Relaxed structures from a DFT study of the aqueous oxidation of the Si-Ge bond of SiH2(OH)-Ge(SiH3)3 (a cluster model of SiGe) by peracetic acid; 3 further explicit waters

They can include metastable forms and fragments. Learned potentials proposed many of the starting structures.

The reactants' complex (2 C, 1 Ge, 22 H, 7 O and 4 Si atoms, singlet), relaxed in B3LYP-D4 in a continuum of water:
36
pbc="F F F"
O 2.008 -0.51 -1.837
Si 2.947 -0.347 -0.474
Ge 1.597 0.13 1.442
Si 2.817 -0.424 3.424
Si -0.341 -1.265 1.36
Si 1.068 2.462 1.546
O -2.471 0.258 -2.431
O -3.23 0.36 -1.223
C -2.675 1.203 -0.33
C -3.543 1.342 0.882
O -1.62 1.777 -0.513
O -2.015 -2.298 -2.502
O 0.612 -2.85 -2.195
O 0.406 1.526 -2.396
H 1.39 0.249 -2.059
H 3.966 0.721 -0.665
H 3.644 -1.647 -0.314
H 4.094 0.336 3.479
H 3.133 -1.876 3.457
H 2.025 -0.089 4.637
H 0.067 -2.687 1.512
H -1.059 -1.122 0.072
H -1.276 -0.924 2.464
H 2.136 3.152 2.319
H -0.225 2.694 2.24
H 1.017 3.07 0.194
H -2.284 -0.743 -2.463
H -2.906 1.292 1.776
H -4.324 0.572 0.921
H -4.014 2.338 0.85
H 1.122 -2.015 -2.06
H -2.273 -2.683 -3.353
H 0.754 -3.365 -1.386
H 0.886 2.339 -2.173
H -1.048 -2.509 -2.395
H -0.382 1.535 -1.806

The products' complex (2 C, 1 Ge, 22 H, 7 O and 4 Si atoms, singlet), relaxed in B3LYP-D4 in a continuum of water:
36
pbc="F F F"
O -0.344 0.866 -2.481
Si -1.044 -0.569 -2.056
Ge -0.022 -1.841 0.724
Si 1.944 -2.56 -0.461
Si -1.546 -3.623 1.236
Si 0.463 -0.484 2.652
O -1.041 -0.801 -0.435
O 2.051 1.399 -1.509
C 2.079 1.69 -0.219
C 3.461 1.715 0.362
O 1.063 1.891 0.44
O -3.062 0.539 0.881
O -1.578 2.845 0.425
O -1.767 3.062 -2.252
H 1.111 1.267 -1.848
H -0.234 -1.626 -2.702
H -2.45 -0.565 -2.517
H 2.555 -1.416 -1.179
H 1.622 -3.64 -1.428
H 2.898 -3.079 0.552
H -0.895 -4.608 2.138
H -2.751 -3.068 1.904
H -1.955 -4.299 -0.022
H 0.305 -1.371 3.836
H -0.504 0.633 2.756
H 1.854 0.024 2.628
H -0.909 1.7 -2.449
H 3.809 0.673 0.46
H 4.156 2.234 -0.314
H 3.454 2.187 1.351
H -2.375 -0.018 0.447
H -3.055 0.263 1.81
H -0.665 2.489 0.415
H -2.142 2.069 0.655
H -1.798 3.06 -1.256
H -2.687 2.963 -2.541

An intermediate (2 C, 1 Ge, 22 H, 7 O and 4 Si atoms, singlet), relaxed in B3LYP-D4 in a continuum of water:
36
pbc="F F F"
O -1.453 0.263 1.936
Si -0.517 1.42 1.061
Ge 1.862 1.206 0.551
Si 2.887 3.302 1.083
Si 2.776 -0.373 2.099
Si 2.605 0.588 -1.634
O -0.632 0.323 -0.428
O -2.035 -0.029 -0.751
C -2.247 -0.306 -2.04
C -1.154 -0.078 -3.03
O -3.36 -0.75 -2.306
O -4.167 -2.196 -0.015
O -1.995 -2.156 1.382
O -0.006 -2.343 -0.235
H -1.533 0.472 2.879
H -0.178 2.184 2.348
H -1.303 2.497 0.391
H 2.423 4.375 0.161
H 4.37 3.226 0.972
H 2.558 3.724 2.471
H 2.373 -1.76 1.733
H 4.263 -0.333 2.137
H 2.28 -0.108 3.477
H 2.221 -0.81 -1.963
H 4.086 0.688 -1.756
H 2.01 1.481 -2.664
H -0.015 -1.362 -0.354
H -1.541 -0.252 -4.04
H -0.326 -0.771 -2.82
H -0.756 0.942 -2.932
H -3.999 -1.7 -0.849
H -4.432 -3.087 -0.291
H -2.855 -2.193 0.824
H -1.827 -1.167 1.633
H -1.215 -2.374 0.756
H 0.831 -2.54 0.213

A reactant or product on its own (1 Ge, 12 H, 2 O and 4 Si atoms, singlet), relaxed in B3LYP-D4 in a continuum of water:
19
pbc="F F F"
O -2.557 1.824 -0.143
Si -1.634 1.435 -1.463
O -0.132 0.953 -1.056
Ge 0.544 -0.314 0.113
Si -0.443 0.148 2.256
Si -0.087 -2.441 -0.81
Si 2.899 0.125 0.028
H -2.31 2.597 0.389
H -1.485 2.607 -2.356
H -2.397 0.342 -2.106
H -0.396 1.609 2.513
H -1.852 -0.318 2.299
H 0.336 -0.562 3.303
H 0.44 -2.564 -2.193
H -1.567 -2.56 -0.839
H 0.477 -3.525 0.033
H 3.386 -0.034 -1.366
H 3.167 1.512 0.485
H 3.61 -0.833 0.912
